Relaxed structures from a DFT study of Si on Hf's site next to interstitial N in HfO2 (P21/c)

They can include metastable forms, forms that only their symmetry keeps from distorting, and reference structures, such as a clean host or a free molecule. Many lattices were held, and may come from another functional. Learned potentials proposed many of the starting structures, and made any amorphous part.

A supercell with the defect (31 Hf, 1 N, 64 O and 1 Si atoms, charge +2, net moment 1 μB), relaxed in r2SCAN:
97
Lattice="1.7293 0 -10.4475 9.3624 0 5.2101 -5.1136 -10.3633 0.0068" pbc="T T T"
O -1.268 -8.62 -9.692
Hf 0.357 -2.44 -9.39
Hf -2.428 -10.064 -8.961
O -0.773 -6.04 -8.673
O 4.36 -0.85 -8.648
O 1.086 -9.011 -7.973
O 1.17 -3.758 -7.824
O 1.52 -6.513 -7.741
O 1.856 -1.162 -7.461
O -1.642 -9.347 -7.116
O 3.284 -4.487 -6.953
Hf -0.111 -5.479 -6.783
Hf 5.166 -0.076 -6.839
Hf 5.134 -5.443 -6.747
N 2.59 -1.933 -6.672
Hf 7.268 -2.81 -6.352
Hf 2.222 -7.97 -6.305
Si 2.13 -3.582 -6.227
O 3.687 -1.485 -6.12
O -1.232 -6.899 -5.999
O 3.946 -6.936 -6.022
O 0.71 -3.989 -5.425
O 5.687 -3.92 -5.368
O 0.67 -9.098 -5.34
O 5.767 -9.093 -5.344
O 6.058 -1.275 -5.164
O 1.107 -6.463 -5.112
O 6.24 -6.439 -5.136
O 0.933 -1.132 -4.99
O 2.913 -3.543 -4.675
O -2.156 -8.702 -4.451
O 8.008 -3.469 -4.453
O 2.964 -8.684 -4.408
Hf -0.463 -7.583 -4.135
Hf 4.666 -7.582 -4.132
Hf 4.621 -2.423 -4.124
Hf -0.475 -2.338 -4.105
Hf 1.783 -10.181 -3.697
Hf -3.376 -10.14 -3.67
Hf 1.749 -5.034 -3.651
Hf 6.839 -4.979 -3.727
O -1.641 -6.071 -3.42
O 3.476 -6.072 -3.413
O 3.427 -0.964 -3.414
O 8.71 -0.904 -3.345
O 0.217 -9.066 -2.752
O 5.266 -3.85 -2.757
O 5.326 -9.068 -2.724
O 0.202 -3.856 -2.749
O 0.678 -6.529 -2.509
O 5.791 -6.52 -2.52
O 5.798 -1.36 -2.541
O 0.65 -1.331 -2.406
O 2.533 -4.26 -1.856
O 7.6 -4.317 -1.853
O -2.579 -9.486 -1.809
O 2.49 -9.518 -1.8
Hf -0.906 -5.391 -1.551
Hf 4.227 -5.405 -1.522
Hf 4.232 -0.233 -1.543
Hf 9.296 -0.197 -1.431
Hf 1.326 -7.995 -1.094
Hf 6.422 -7.997 -1.103
Hf 1.325 -2.8 -1.065
Hf 6.436 -2.815 -1.094
O -2.055 -6.885 -0.824
O 3.027 -6.88 -0.809
O 3.027 -1.706 -0.789
O 8.125 -1.728 -0.799
O -0.235 -9.104 -0.131
O 4.856 -9.033 -0.122
O -0.266 -3.937 -0.095
O 4.863 -3.918 -0.123
O 0.266 -6.432 0.09
O 5.362 -6.424 0.092
O 5.364 -1.256 0.086
O 0.2 -1.268 0.222
O 2.086 -8.648 0.79
O 2.069 -3.471 0.826
O 7.209 -3.497 0.764
Hf -1.292 -7.54 1.046
Hf 3.797 -7.548 1.076
Hf 3.794 -2.368 1.073
Hf 0.919 -10.148 1.503
Hf 0.903 -4.991 1.498
Hf 6.01 -4.96 1.497
O 2.616 -6.041 1.811
O 7.707 -0.896 1.842
O 4.431 -9.028 2.501
O 4.417 -3.848 2.495
O 4.94 -6.517 2.701
O 4.936 -1.322 2.702
O 1.631 -9.496 3.414
O 6.748 -4.287 3.389
Hf 8.457 -0.214 3.731
Hf 5.595 -7.988 4.094
O 7.244 -1.705 4.448

A supercell with the defect (31 Hf, 1 N, 64 O and 1 Si atoms, charge +2, net moment 1 μB), relaxed in HSE06:
97
Lattice="1.7293 0 -10.4475 9.3624 0 5.2101 -5.1136 -10.3633 0.0068" pbc="T T T"
O -1.253 -8.644 -9.715
Hf -2.423 -10.065 -8.96
O -0.788 -6.062 -8.654
O 4.349 -0.868 -8.628
O 1.094 -9.018 -7.979
O 1.189 -3.753 -7.835
O 1.508 -6.512 -7.734
O 1.861 -1.147 -7.429
O -1.626 -9.324 -7.137
O 3.297 -4.475 -6.972
Hf -0.115 -5.481 -6.782
Hf 5.163 -0.074 -6.841
Hf 5.131 -5.449 -6.746
N 2.585 -1.916 -6.656
Hf 7.269 -2.814 -6.357
Hf 2.226 -7.972 -6.304
Si 2.14 -3.582 -6.241
O 3.665 -1.466 -6.102
O -1.246 -6.878 -5.98
O 3.933 -6.92 -6.001
O 5.78 -9.092 -5.351
O 0.728 -3.996 -5.44
O 5.698 -3.92 -5.377
O 0.682 -9.099 -5.347
O 6.045 -1.278 -5.158
O 1.095 -6.471 -5.103
O 6.228 -6.443 -5.129
O 0.906 -1.122 -4.972
O 2.925 -3.556 -4.692
O -2.144 -8.721 -4.475
O 8.021 -3.494 -4.48
O 2.979 -8.706 -4.429
Hf 9.711 -2.442 -4.191
Hf -0.468 -7.583 -4.135
Hf 4.662 -7.583 -4.131
Hf 4.618 -2.424 -4.123
Hf 1.786 -10.181 -3.697
Hf -3.369 -10.138 -3.672
Hf 1.752 -5.034 -3.657
Hf 6.843 -4.98 -3.729
O -1.654 -6.091 -3.402
O 3.462 -6.091 -3.396
O 3.419 -0.98 -3.397
O 8.706 -0.926 -3.322
O 0.229 -9.066 -2.761
O 0.213 -3.859 -2.761
O 5.277 -3.852 -2.768
O 5.34 -9.067 -2.732
O 0.668 -6.524 -2.503
O 5.779 -6.515 -2.514
O 5.789 -1.359 -2.535
O 0.636 -1.331 -2.393
O 7.617 -4.296 -1.877
O 2.544 -4.243 -1.88
O -2.563 -9.467 -1.832
O 2.503 -9.498 -1.822
Hf -0.91 -5.392 -1.554
Hf 4.221 -5.405 -1.523
Hf 4.229 -0.234 -1.544
Hf 9.288 -0.196 -1.424
Hf 1.331 -7.994 -1.095
Hf 6.428 -7.996 -1.107
Hf 1.332 -2.803 -1.07
Hf 6.442 -2.816 -1.095
O -2.068 -6.864 -0.803
O 3.015 -6.861 -0.789
O 3.015 -1.687 -0.771
O 8.103 -1.701 -0.771
O -0.223 -9.102 -0.138
O 4.868 -9.027 -0.132
O -0.254 -3.935 -0.106
O 4.875 -3.915 -0.133
O 0.255 -6.436 0.099
O 5.35 -6.424 0.097
O 5.351 -1.257 0.093
O 0.187 -1.269 0.232
O 7.221 -3.518 0.742
O 2.102 -8.671 0.767
O 2.083 -3.491 0.803
Hf -1.298 -7.541 1.047
Hf 3.795 -7.549 1.073
Hf 3.79 -2.366 1.071
Hf 8.875 -2.332 1.114
Hf 0.923 -10.147 1.503
Hf 0.911 -4.993 1.495
Hf 6.014 -4.961 1.494
O 2.606 -6.062 1.827
O 7.689 -0.914 1.868
O 4.445 -9.031 2.493
O 4.428 -3.851 2.485
O 4.931 -6.517 2.708
O 4.925 -1.32 2.708
O 1.645 -9.474 3.393
O 6.762 -4.267 3.365
Hf 8.452 -0.212 3.735
Hf 5.602 -7.991 4.094
O 7.227 -1.684 4.467

A supercell with the defect (31 Hf, 1 N, 64 O and 1 Si atoms, charge +2, net moment 1 μB), relaxed in PBEsol:
97
Lattice="1.7293 0 -10.4475 9.3624 0 5.2101 -5.1136 -10.3633 0.0068" pbc="T T T"
O -1.266 -8.617 -9.691
Hf 0.357 -2.437 -9.393
Hf -2.429 -10.059 -8.962
O -0.775 -6.038 -8.675
O 4.359 -0.848 -8.649
O 1.087 -9.009 -7.971
O 1.168 -3.757 -7.824
O 1.519 -6.515 -7.745
O 1.863 -1.158 -7.462
O -1.64 -9.349 -7.114
O 3.287 -4.494 -6.956
Hf -0.109 -5.484 -6.783
Hf 5.17 -0.079 -6.84
Hf 5.137 -5.447 -6.747
N 2.59 -1.927 -6.669
Hf 7.266 -2.816 -6.353
Hf 2.22 -7.974 -6.305
Si 2.127 -3.579 -6.226
O 3.694 -1.486 -6.123
O -1.234 -6.904 -6
O 3.947 -6.94 -6.023
O 0.699 -3.992 -5.415
O 5.688 -3.921 -5.365
O 0.671 -9.1 -5.335
O 5.767 -9.094 -5.343
O 6.06 -1.274 -5.167
O 1.106 -6.463 -5.115
O 6.24 -6.44 -5.138
O 0.934 -1.133 -4.995
O 2.917 -3.542 -4.667
O 8.009 -3.468 -4.455
O -2.157 -8.698 -4.45
O 2.965 -8.681 -4.408
Hf -0.461 -7.578 -4.135
Hf 4.669 -7.578 -4.132
Hf 4.626 -2.419 -4.123
Hf 1.78 -10.177 -3.699
Hf -3.38 -10.136 -3.672
Hf 1.747 -5.03 -3.651
Hf 6.837 -4.975 -3.727
O -1.641 -6.067 -3.423
O 3.475 -6.071 -3.413
O 3.427 -0.959 -3.418
O 8.71 -0.9 -3.347
O 0.218 -9.065 -2.75
O 5.267 -3.849 -2.753
O 5.326 -9.068 -2.722
O 0.203 -3.854 -2.743
O 0.676 -6.53 -2.512
O 5.791 -6.521 -2.522
O 5.797 -1.362 -2.543
O 0.65 -1.332 -2.411
O 2.533 -4.265 -1.854
O 7.601 -4.32 -1.852
O -2.58 -9.49 -1.808
O 2.489 -9.52 -1.799
Hf -0.904 -5.395 -1.552
Hf 4.228 -5.411 -1.522
Hf 4.234 -0.238 -1.545
Hf 9.296 -0.201 -1.432
Hf 1.323 -7.999 -1.095
Hf 6.418 -8.002 -1.103
Hf 1.322 -2.806 -1.066
Hf 6.433 -2.82 -1.094
O -2.056 -6.887 -0.825
O 3.026 -6.884 -0.809
O 3.027 -1.709 -0.792
O 8.122 -1.729 -0.798
O -0.237 -9.106 -0.129
O 4.856 -9.037 -0.118
O -0.266 -3.938 -0.094
O 4.863 -3.92 -0.121
O 0.265 -6.43 0.086
O 5.362 -6.424 0.089
O 5.363 -1.255 0.083
O 0.199 -1.266 0.217
O 2.085 -8.645 0.79
O 2.07 -3.468 0.825
O 7.207 -3.493 0.766
Hf -1.289 -7.535 1.046
Hf 3.798 -7.544 1.076
Hf 3.796 -2.364 1.072
Hf 8.888 -2.334 1.107
Hf 0.917 -10.144 1.502
Hf 0.901 -4.986 1.498
Hf 6.007 -4.956 1.497
O 2.617 -6.038 1.809
O 7.707 -0.892 1.842
O 4.429 -9.028 2.503
O 4.417 -3.848 2.496
O 4.94 -6.519 2.699
O 4.936 -1.324 2.699
O 1.63 -9.501 3.415
O 6.748 -4.291 3.389
Hf 8.46 -0.218 3.732
Hf 5.593 -7.993 4.093
O 7.244 -1.71 4.445

A supercell with the defect (31 Hf, 1 N, 64 O and 1 Si atoms, charge +2, net moment 1 μB), relaxed in RPBE:
97
Lattice="1.7293 0 -10.4475 9.3624 0 5.2101 -5.1136 -10.3633 0.0068" pbc="T T T"
O -1.299 -8.561 -9.648
Hf 0.364 -2.436 -9.377
Hf -2.427 -10.059 -8.965
O -0.738 -5.984 -8.718
O 4.395 -0.801 -8.701
O 1.076 -8.997 -7.966
O 1.535 -6.518 -7.751
O 1.14 -3.76 -7.801
O 1.867 -1.194 -7.508
O -1.665 -9.389 -7.078
O 3.258 -4.519 -6.911
Hf -0.108 -5.478 -6.786
Hf 5.174 -0.074 -6.84
Hf 5.135 -5.436 -6.747
N 2.604 -1.961 -6.706
Hf 2.22 -7.966 -6.303
Hf 7.267 -2.807 -6.344
Si 2.106 -3.578 -6.202
O 3.726 -1.534 -6.173
O 3.976 -6.977 -6.06
O -1.206 -6.944 -6.037
O 0.673 -3.985 -5.397
O 5.668 -3.918 -5.357
O 0.657 -9.101 -5.328
O 5.752 -9.096 -5.335
O 6.075 -1.27 -5.173
O 1.123 -6.453 -5.122
O 6.256 -6.429 -5.145
O 0.968 -1.151 -5.016
O 2.886 -3.511 -4.642
O -2.18 -8.668 -4.41
O 2.939 -8.642 -4.366
O 7.975 -3.414 -4.402
Hf -0.46 -7.582 -4.136
Hf 4.672 -7.582 -4.132
Hf 4.625 -2.419 -4.124
Hf -0.461 -2.343 -4.112
Hf 1.78 -10.183 -3.699
Hf -3.388 -10.146 -3.67
Hf 6.835 -4.975 -3.724
Hf 1.747 -5.035 -3.641
O -1.613 -6.027 -3.46
O 3.503 -6.033 -3.448
O 3.443 -0.932 -3.449
O 8.727 -0.862 -3.384
O 0.202 -9.065 -2.743
O 5.31 -9.07 -2.711
O 0.189 -3.849 -2.729
O 5.248 -3.845 -2.742
O 5.811 -1.366 -2.552
O 0.69 -6.539 -2.517
O 5.808 -6.529 -2.528
O 0.667 -1.336 -2.424
O 2.463 -9.562 -1.756
O -2.612 -9.529 -1.766
O 7.568 -4.362 -1.809
O 2.508 -4.3 -1.811
Hf -0.901 -5.389 -1.549
Hf 4.233 -5.407 -1.52
Hf 4.233 -0.233 -1.545
Hf 9.302 -0.203 -1.438
Hf 1.322 -7.998 -1.093
Hf 6.413 -8.001 -1.096
Hf 1.317 -2.799 -1.057
Hf 6.431 -2.814 -1.092
O -2.025 -6.93 -0.869
O 3.052 -6.921 -0.844
O 8.161 -1.778 -0.844
O 3.054 -1.75 -0.828
O -0.253 -9.109 -0.121
O 4.839 -9.048 -0.107
O -0.285 -3.941 -0.076
O 4.848 -3.925 -0.11
O 0.283 -6.421 0.079
O 5.379 -6.423 0.086
O 5.381 -1.251 0.075
O 0.216 -1.263 0.206
O 2.054 -8.603 0.834
O 7.179 -3.45 0.808
O 2.041 -3.427 0.87
Hf -1.283 -7.534 1.042
Hf 3.795 -7.545 1.08
Hf 3.799 -2.37 1.071
Hf 0.916 -10.149 1.504
Hf 0.894 -4.985 1.508
Hf 6.007 -4.958 1.502
O 2.636 -5.998 1.779
O 7.737 -0.854 1.8
O 4.41 -9.023 2.512
O 4.4 -3.842 2.507
O 4.952 -6.519 2.692
O 4.951 -1.33 2.693
O 6.719 -4.33 3.435
O 1.599 -9.543 3.459
Hf 8.461 -0.215 3.729
Hf 5.59 -7.985 4.094
O 7.276 -1.748 4.415
